Relaxed surfaces of BeAl2O4 (Fd-3m)

Miller indices refer to the conventional cell with roughly a = 7.7 Å. A slab's termination, or an adsorbate's site, needn't be the most stable one. Unless it was free, the lattice is the bulk crystal's, which may come from another functional.

A (100) slab (24 Al, 12 Be and 48 O atoms), relaxed in r2SCAN:
84
Lattice="7.6919 0 0 0 7.6919 0 0 0 25.4578" pbc="T T F"
O 3.905 0.002 7.775
O 1.897 2.01 7.775
O 0.068 3.821 7.843
O 5.716 5.865 7.843
O 5.966 1.746 7.915
O 3.641 4.071 7.915
O 0.015 0.093 7.959
Al 0.064 2.017 8.014
Al 1.852 3.864 7.969
O 1.987 5.811 7.959
Al 3.912 5.861 8.016
Al 5.759 7.649 7.971
Be 1.419 7.215 8.161
Be 3.219 1.324 8.401
Be 6.705 4.811 8.689
O 3.895 1.999 9.744
O 5.763 0.034 9.842
Al 5.768 1.956 9.752
O 5.712 3.819 9.808
O 1.928 3.868 9.841
Al 3.85 3.872 9.752
O 1.754 7.55 9.793
Al 7.584 0.003 9.933
O 7.663 1.891 9.865
Al 1.897 5.688 9.933
O 3.786 5.767 9.867
O 7.69 5.797 9.875
Be 0.936 2.874 10.815
Be 4.768 6.733 10.826
Al 3.818 1.913 11.7
O 5.688 1.955 11.68
O 3.853 3.796 11.68
Al 5.732 3.846 11.712
Al 1.898 7.684 11.744
O 3.767 0.038 11.776
O 1.942 1.862 11.76
O 7.617 3.878 11.78
O 5.763 5.731 11.798
O 1.854 5.803 11.761
Al 7.637 5.753 11.755
O 0.003 7.646 11.76
Be 6.671 0.954 12.705
Be 2.878 4.8 12.705
O 1.942 0.046 13.649
O 3.767 1.87 13.633
O 0.003 1.954 13.649
O 1.854 3.797 13.649
O 5.763 3.869 13.611
O 7.617 5.722 13.63
Al 1.898 1.916 13.665
Al 7.637 3.847 13.655
O 3.853 5.804 13.73
Al 5.732 5.754 13.698
O 5.688 7.645 13.729
Al 3.818 7.687 13.71
Be 4.768 2.867 14.584
Be 0.936 6.726 14.595
O 7.663 0.017 15.544
Al 7.584 1.905 15.477
O 3.786 3.833 15.543
O 7.69 3.803 15.534
Al 1.897 3.912 15.476
O 5.763 1.874 15.567
O 1.754 2.05 15.616
O 1.928 5.732 15.568
O 5.712 5.781 15.601
Al 3.85 5.728 15.658
O 3.895 7.601 15.665
Al 5.768 7.644 15.657
Be 6.705 4.789 16.72
Be 3.219 0.584 17.009
Be 1.419 2.385 17.249
Al 5.759 1.951 17.438
Al 3.912 3.739 17.394
Al 1.852 5.736 17.44
Al 0.064 7.583 17.396
O 5.966 0.162 17.495
O 0.015 1.815 17.45
O 1.987 3.789 17.45
O 3.641 5.53 17.495
O 3.905 1.906 17.634
O 5.716 3.735 17.567
O 0.068 5.779 17.567
O 1.897 7.59 17.635

A (100) slab (12 Al, 6 Be and 24 O atoms), relaxed in r2SCAN with the first 14 atoms held:
42
Lattice="5.439 0 0 0 5.439 0 0 0 24.5316" pbc="T T F"
Be 4.079 2.719 10.806
O 0.05 0 11.732
O 2.67 0 11.732
Al 1.36 1.36 11.767
O 0.05 2.719 11.803
O 2.67 2.719 11.803
Al 1.36 4.079 11.767
Be 4.079 0 12.729
O 1.36 1.41 13.655
O 4.079 1.41 13.726
Al 0 2.719 13.69
Al 2.719 2.719 13.69
O 1.36 4.029 13.655
O 4.079 4.029 13.726
Be 1.36 0 7.421
O 2.839 0 7.79
O 5.32 0 7.79
O 2.784 2.719 7.821
O 5.374 2.719 7.821
Al 4.079 1.461 7.949
Al 4.079 3.978 7.949
Be 1.36 2.719 8.766
O 1.36 1.278 9.774
O 4.079 1.29 9.771
O 4.079 4.149 9.771
O 1.36 4.161 9.774
Al 2.737 0 9.917
Al 5.422 0 9.917
Be 1.36 0 14.739
O 2.757 0 15.579
O 5.402 0 15.579
O 2.79 2.719 15.567
O 5.369 2.719 15.567
Al 4.079 1.372 15.682
Al 4.079 4.067 15.682
Be 1.36 2.719 16.845
Al 0.085 0 17.475
Al 2.635 0 17.475
O 4.079 1.153 17.509
O 4.079 4.286 17.509
O 1.36 1.278 17.604
O 1.36 4.161 17.604

A (311) slab (20 Al, 10 Be and 40 O atoms), relaxed in r2SCAN with the first 24 atoms held:
70
Lattice="5.439 0 0 -2.7195 9.0195 0 0 0 25.516" pbc="T T F"
Al 4.079 0.41 11.05
O -0.05 1.655 11.598
O 2.769 1.655 11.598
O 1.36 6.21 11.62
O -1.36 6.18 11.683
Be 1.36 4.51 11.92
Al 4.079 2.87 12.21
Al 0 7.38 12.21
Al 2.719 7.38 12.21
Be 1.36 1.23 12.5
O 1.36 8.579 12.737
O -0.05 4.085 12.822
O 2.769 4.085 12.822
O -1.36 8.549 12.801
Al -1.36 5.33 13.37
O 4.079 2.11 13.939
O -0.05 6.575 13.918
O 2.769 6.575 13.918
O 1.36 2.08 14.003
Be 4.079 0.41 14.239
Al 0 3.28 14.529
Al 2.719 3.28 14.529
Al -1.36 7.79 14.529
Be 1.36 6.15 14.819
O 2.801 0.92 6.908
O -1.342 5.417 7.027
O 1.369 5.568 7.114
Al 1.668 1.984 7.588
Be 4.154 3.954 7.557
Al -0.062 6.558 7.65
Al 2.783 6.548 7.663
Be 3.647 0.315 8.018
O 0.15 3.165 7.95
O 2.743 3.339 8.124
O -1.38 7.736 8.094
O 1.326 7.786 8.111
Al 1.38 4.546 8.657
O 1.365 1.282 9.232
O 4.051 1.266 9.346
O 0.042 5.718 9.312
O 2.672 5.751 9.332
Be -1.393 8.519 9.564
Al 0.015 2.418 9.868
Al 2.719 2.477 9.946
Al 1.353 6.951 9.921
O 1.348 3.638 10.32
Be -1.356 5.35 10.253
O 4.101 3.618 10.42
O 0.045 8.179 10.459
O 2.657 8.184 10.464
O 2.665 0.009 15.03
O 4.065 4.441 14.989
O -2.679 9.017 15.031
O 1.357 4.454 15.074
Al 1.411 1.173 15.712
O 0.078 2.469 16.233
O 2.647 2.513 16.27
O 1.354 7.002 16.263
O -1.427 7.019 16.373
Al 2.599 8.305 16.729
Be 4.082 1.866 16.762
Al 1.32 3.786 16.816
Be -1.455 5.373 16.803
Al -0.033 8.247 17.242
O 1.272 0.298 17.293
O 4.047 0.449 17.259
O -0.049 4.804 17.425
O 2.538 4.933 17.544
Al 1.147 6.034 17.826
O 0.508 7.346 18.656

A (310) slab (36 Al, 18 Be and 72 O atoms), relaxed in r2SCAN with the first 48 atoms held:
126
Lattice="7.6919 0 0 0 12.162 0 0 0 24.3246" pbc="T T F"
O 0.035 1.847 10.067
O 3.811 7.928 10.067
Al 0 3.649 10.631
O 5.804 3.693 10.609
Al 3.846 9.73 10.631
O 5.734 9.774 10.609
O 1.888 3.604 10.653
O 1.958 9.685 10.653
Be 4.807 2.432 11.239
Al 5.769 5.473 11.239
O 7.657 5.451 11.194
Be 6.73 8.513 11.239
O 3.881 11.532 11.194
Al 5.769 11.554 11.239
O 3.881 5.495 11.284
O 7.657 11.576 11.284
Al 0 1.216 11.847
O 1.888 1.261 11.825
O 1.958 7.342 11.825
Al 3.846 7.297 11.847
O 5.804 1.172 11.869
O 5.734 7.253 11.869
O 0.035 3.018 12.411
O 3.811 9.099 12.411
Be 2.884 0 12.455
Al 1.923 3.04 12.455
O 3.811 3.063 12.5
Be 0.961 6.081 12.455
O 0.035 9.144 12.5
Al 1.923 9.121 12.455
O 5.734 4.909 13.041
O 5.804 10.99 13.041
O 1.958 4.82 13.086
Al 3.846 4.865 13.063
Al 0 10.946 13.063
O 1.888 10.901 13.086
O 7.657 0.586 13.627
O 3.881 6.667 13.627
O 3.881 0.63 13.716
Al 5.769 0.608 13.671
Be 6.73 3.649 13.671
Al 5.769 6.689 13.671
O 7.657 6.711 13.716
Be 4.807 9.73 13.671
Al 3.846 2.432 14.279
O 1.958 2.477 14.257
Al 0 8.513 14.279
O 1.888 8.558 14.257
O 5.407 4.553 6.845
O 6.131 10.634 6.845
O 2.087 4.956 6.979
O 1.759 11.037 6.979
Al 3.87 5.12 7.2
Al 7.668 11.201 7.2
Al 1.882 0.616 7.646
O 0.092 0.737 7.576
Al 1.964 6.697 7.646
O 3.754 6.818 7.576
O 3.656 0.772 7.696
O 0.189 6.853 7.696
Be 1.306 3.889 7.845
Be 2.54 9.97 7.845
O 2.003 2.484 8.183
O 1.842 8.565 8.183
O 5.74 2.408 8.317
O 5.798 8.489 8.317
Al 3.981 2.416 8.351
Al 7.557 8.497 8.351
Al 5.873 4.189 8.523
Al 5.664 10.27 8.523
Be 6.707 1.252 8.708
Be 4.831 7.333 8.708
O 3.846 4.217 8.825
O 0.047 4.299 8.802
O 0 10.298 8.825
O 3.799 10.38 8.802
O 1.934 0.047 9.448
Al 3.86 0.018 9.363
O 5.834 5.976 9.393
O 1.911 6.128 9.448
Al 7.678 6.099 9.363
O 5.704 12.057 9.393
Al 1.908 1.828 10.002
Be 2.915 4.873 10.022
Al 1.938 7.909 10.002
Be 0.931 10.954 10.022
O 3.786 1.794 10.082
O 0.06 7.875 10.082
O 5.764 2.392 14.328
O 5.774 8.473 14.328
Al 1.848 4.272 14.77
Al 1.998 10.353 14.77
Be 0.919 1.272 14.879
O 3.719 4.154 14.889
Be 2.927 7.353 14.879
O 0.126 10.235 14.889
O 0.031 4.359 14.964
O 3.815 10.44 14.964
O 1.892 0.041 15.516
O 1.954 6.122 15.516
Al 3.784 0.102 15.651
Al 0.062 6.183 15.651
O 5.657 0.12 15.805
O 5.881 6.201 15.805
O 4.016 1.959 16.146
Al 5.922 1.965 16.09
Al 5.616 8.046 16.09
O 7.522 8.04 16.146
O 0.026 1.875 16.196
O 3.82 7.956 16.196
Be 3.508 3.477 16.5
Be 0.338 9.558 16.5
O 1.938 3.658 16.62
O 1.908 9.738 16.62
Al 0.109 3.639 16.658
Be 5.254 4.988 16.673
Al 3.737 9.72 16.658
Be 6.284 11.069 16.673
O 6.026 3.609 16.915
O 5.512 9.69 16.915
Al 2.21 5.391 17.129
Al 1.636 11.472 17.129
O 3.874 4.909 17.396
O 0.433 5.407 17.376
O 7.664 10.99 17.396
O 3.413 11.488 17.376

A (210) slab (24 Al, 12 Be and 48 O atoms), relaxed in r2SCAN with the first 34 atoms held:
84
Lattice="7.6919 0 0 -3.8459 8.5998 0 0 0 24.3028" pbc="T T F"
Al 0 3.44 10.416
O 1.888 3.393 10.431
O 5.804 3.487 10.4
O 0.035 7.724 10.368
Al 1.923 7.74 10.416
O 3.811 7.756 10.463
Be 4.807 2.15 10.846
O -0.035 5.144 11.228
O 5.804 0.813 11.291
Al 0 0.86 11.276
O 1.888 0.907 11.26
Al -1.923 5.16 11.276
O 3.881 5.176 11.323
Be -0.961 8.17 11.706
O 0.035 2.564 12.088
Al 1.923 2.58 12.136
O 1.958 6.927 12.12
Al 3.846 6.88 12.136
O 3.811 2.596 12.183
O -1.958 6.833 12.151
Be 0.961 5.59 12.566
O 3.811 8.584 12.948
O 3.881 0.016 13.043
Al 5.769 0 12.996
O 1.958 4.253 13.011
Al 3.846 4.3 12.996
O 5.734 4.347 12.98
Be -0.961 3.01 13.426
O 1.958 1.767 13.84
O 3.881 6.004 13.808
Al 3.846 1.72 13.856
O 5.734 1.673 13.871
Al -1.923 6.02 13.856
O -0.035 6.036 13.903
O 5.402 4.862 6.773
O 2.13 5.28 6.964
Al 3.897 5.455 7.208
Be 1.379 4.075 7.669
O 2.138 2.694 7.81
O 3.766 7.075 7.811
O 5.614 2.529 7.911
Al 1.973 6.881 7.895
O 0.196 6.993 7.906
Al 3.877 2.786 8.169
Al -1.791 4.341 8.392
Be 6.409 1.416 8.617
O 1.954 0.043 8.678
O 5.68 0.021 8.697
O 0.056 4.318 8.655
O 3.885 4.423 8.774
Al -0.134 8.504 8.784
Be -2.869 7.411 9.024
Al 1.855 1.675 9.417
O 3.771 1.645 9.515
O -1.828 5.945 9.481
Al 0.009 6.028 9.52
O -0.005 1.75 9.573
O 1.903 6.069 9.585
Be 2.896 4.776 10.069
Be 0.932 0.46 14.313
Al 1.858 3.469 14.62
O 3.723 3.351 14.654
O -1.946 7.713 14.728
O 0.031 3.508 14.756
Al -0.027 7.76 14.829
O 1.865 7.831 14.817
Be 2.921 6.498 15.284
Al 5.935 0.941 15.542
O 0.032 0.91 15.6
O 4.017 0.951 15.611
O 1.92 5.168 15.586
O -1.884 5.096 15.696
Al 0.014 5.212 15.739
Be 3.46 2.312 16.3
O 1.918 2.573 16.327
Al -2.209 6.806 16.301
Al 0.085 2.557 16.35
Be 5.171 3.811 16.432
O -0.371 6.885 16.436
O 6.006 2.459 16.571
O 3.804 6.734 16.572
Al 2.204 4.237 17.088
O 3.853 3.627 17.267
O 0.406 4.182 17.307

A (100) slab (24 Al, 12 Be and 48 O atoms), relaxed in r2SCAN:
84
Lattice="5.439 0 0 0 10.878 0 0 0 25.5284" pbc="T T F"
O 0 2.811 7.031
O 0 5.344 7.029
O 2.719 2.878 7.072
Al 1.331 4.077 7.107
Al 4.108 4.077 7.107
O 2.719 5.277 7.071
Be 0 1.739 8.158
Be 0 6.418 8.153
O 1.436 9.518 8.833
O 4.003 9.518 8.833
O 1.42 1.333 8.918
O 4.019 1.333 8.918
Al 2.719 2.721 8.891
Al 2.719 5.437 8.889
O 1.42 6.825 8.913
O 4.019 6.825 8.913
O 1.388 4.079 8.999
O 4.051 4.079 8.999
Al 2.719 8.25 8.981
Al 2.719 10.786 8.984
Be 0 9.514 9.712
Be 0 4.082 9.947
O 2.719 0.046 10.828
O 2.719 2.642 10.805
O 2.719 5.517 10.801
Al 1.361 6.808 10.848
Al 4.078 6.808 10.848
O 2.719 8.111 10.825
O 0 0.064 10.865
Al 1.364 1.35 10.853
Al 4.075 1.35 10.853
O 0 2.65 10.881
O 0 5.508 10.881
O 0 8.096 10.864
Be 2.719 4.082 11.784
Be 2.719 9.516 11.821
O 1.309 1.356 12.744
O 4.13 1.356 12.744
O 1.311 6.802 12.735
O 4.128 6.802 12.735
Al 0 10.867 12.748
Al 0 2.719 12.764
O 1.309 4.083 12.784
O 4.13 4.083 12.784
Al 0 5.45 12.78
Al 0 8.158 12.764
O 1.311 9.515 12.794
O 4.128 9.515 12.794
Be 2.719 1.357 13.744
Be 2.719 6.801 13.707
O 0 2.789 14.648
O 0 10.809 14.647
O 2.719 2.797 14.723
Al 1.364 4.089 14.675
Al 4.075 4.089 14.675
O 0 5.375 14.663
O 2.719 5.393 14.7
O 0 8.221 14.664
O 2.719 8.206 14.704
Al 1.361 9.508 14.68
Al 4.078 9.508 14.68
O 2.719 10.8 14.727
Be 0 1.357 15.581
Be 0 6.803 15.816
O 1.388 1.36 16.53
O 4.051 1.36 16.53
Al 2.719 5.531 16.545
Al 2.719 8.067 16.547
Al 2.719 0.002 16.64
Al 2.719 2.718 16.638
O 1.42 4.106 16.61
O 4.019 4.106 16.61
O 1.42 9.492 16.615
O 4.019 9.492 16.615
O 1.436 6.799 16.695
O 4.003 6.799 16.695
Be 0 3.7 17.371
Be 0 9.899 17.375
Al 1.331 1.362 18.422
Al 4.108 1.362 18.422
O 0 0.095 18.499
O 2.719 0.162 18.458
O 0 2.628 18.497
O 2.719 2.561 18.456
